Relaxed crystal structures

Mn3SiO8 (P2/m), relaxed in r2SCAN+U:
{"group": "P2/m", "cell": {"a": 8.726, "b": 2.818, "c": 4.326, "beta": 90.19}, "sites": [["Si", "1a", 0, 0, 0], ["Mn", "1d", 0.5, 0, 0], ["Mn", "2n", 0.2436, 0.5, 0.5], ["O", "2m", 0.1444, 0, 0.293], ["O", "2m", 0.6584, 0, 0.2995], ["O", "2n", 0.0907, 0.5, 0.8144], ["O", "2n", 0.5975, 0.5, 0.798]]}

Mn2SiO6 (C2/m), relaxed in r2SCAN+U:
{"group": "I2/m", "cell": {"a": 13.891, "b": 2.793, "c": 4.39, "beta": 74.49}, "sites": [["Si", "2a", 0, 0, 0], ["Mn", "4i", 0.6569, 0, -0.1345], ["O", "4i", 0.0937, 0, 0.2094], ["O", "4i", 0.5602, 0, 0.266], ["O", "4i", 0.2286, 0, 0.4919]]}

Mn2SiO6 (Pnnm), relaxed in r2SCAN+U:
{"group": "Pnnm", "cell": {"a": 13.024, "b": 4.319, "c": 2.799}, "sites": [["Si", "2a", 0, 0, 0], ["Mn", "4g", 0.3363, -0.0009, 0], ["O", "4g", 0.0968, 0.2927, 0], ["O", "4g", 0.2302, 0.6981, 0], ["O", "4g", 0.4389, 0.3139, 0]]}

Mn3Si2O10 (Pnnm), relaxed in r2SCAN+U:
{"group": "Pnnm", "cell": {"a": 21.739, "b": 4.28, "c": 2.784}, "sites": [["Mn", "2a", 0, 0, 0], ["Mn", "4g", 0.3958, -0.0019, 0], ["Si", "4g", 0.203, 0.0008, 0], ["O", "4g", 0.0651, 0.2922, 0], ["O", "4g", 0.144, 0.7082, 0], ["O", "4g", 0.26, 0.3062, 0], ["O", "4g", 0.3334, 0.6857, 0], ["O", "4g", 0.4612, 0.2911, 0]]}

Mn2SiO6 (Pnnm), relaxed in HSE06:
{"group": "Pnnm", "cell": {"a": 12.988, "b": 4.31, "c": 2.777}, "sites": [["Si", "2a", 0, 0, 0], ["Mn", "4g", 0.3363, 0.0004, 0], ["O", "4g", 0.0974, 0.2939, 0], ["O", "4g", 0.23, 0.6984, 0], ["O", "4g", 0.4388, 0.3134, 0]]}

Mn2SiO6 (P42/mnm), relaxed in r2SCAN+U:
{"group": "P4_2/mnm", "cell": {"a": 4.324, "c": 8.42}, "sites": [["Si", "2a", 0, 0, 0], ["Mn", "4e", 0, 0, 0.3344], ["O", "4f", 0.2956, 0.2956, 0], ["O", "8j", 0.3106, 0.3106, 0.3415]]}

Mn2SiO6 (Pbcn), relaxed in r2SCAN+U:
{"group": "Pbcn", "cell": {"a": 12.705, "b": 5.204, "c": 4.696}, "sites": [["Si", "4c", 0, 0.1397, 0.25], ["Mn", "8d", 0.1634, 0.3523, 0.7448], ["O", "8d", 0.0845, 0.3744, 0.4037], ["O", "8d", 0.0729, 0.1106, 0.929], ["O", "8d", 0.2559, 0.11, 0.5719]]}
